Relaxed crystal structures

Ba2PbWO6 (Fm-3m), relaxed in HSE06:
{"group": "Fm-3m", "cell": {"a": 8.675}, "sites": [["Ba", "8c", 0.25, 0.25, 0.25], ["Pb", "4a", 0, 0, 0], ["W", "4b", 0.5, 0.5, 0.5], ["O", "24e", 0.2796, 0, 0]]}

Ba2HfPoO6 (Fm-3m), relaxed in HSE06:
{"group": "Fm-3m", "cell": {"a": 8.582}, "sites": [["Ba", "8c", 0.25, 0.25, 0.25], ["Po", "4a", 0, 0, 0], ["Hf", "4b", 0.5, 0.5, 0.5], ["O", "24e", 0.2581, 0, 0]]}

Ba2GePoO6 (Fm-3m), relaxed in HSE06:
{"group": "Fm-3m", "cell": {"a": 8.269}, "sites": [["Ba", "8c", 0.25, 0.25, 0.25], ["Po", "4a", 0, 0, 0], ["Ge", "4b", 0.5, 0.5, 0.5], ["O", "24e", 0.2672, 0, 0]]}

Ba2SnPoO6 (Fm-3m), relaxed in HSE06:
{"group": "Fm-3m", "cell": {"a": 8.524}, "sites": [["Ba", "8c", 0.25, 0.25, 0.25], ["Po", "4a", 0, 0, 0], ["Sn", "4b", 0.5, 0.5, 0.5], ["O", "24e", 0.2581, 0, 0]]}

Ba2ZnMoO6 (P-3m1), relaxed in HSE06:
{"group": "P-3m1", "cell": {"a": 5.803, "c": 5.113}, "sites": [["Ba", "2d", "1/3", "2/3", 0.7702], ["Mo", "1a", 0, 0, 0], ["Zn", "1b", 0, 0, 0.5], ["O", "6i", 0.1534, 0.8466, 0.2214]]}

Ba2ZnMoO6 (P4/mmm), relaxed in HSE06:
{"group": "P4/mmm", "cell": {"a": 3.96, "c": 8.721}, "sites": [["Ba", "2g", 0, 0, 0.2129], ["Zn", "1c", 0.5, 0.5, 0], ["Mo", "1d", 0.5, 0.5, 0.5], ["O", "2e", 0, 0.5, 0.5], ["O", "2f", 0, 0.5, 0], ["O", "2h", 0.5, 0.5, 0.2899]]}
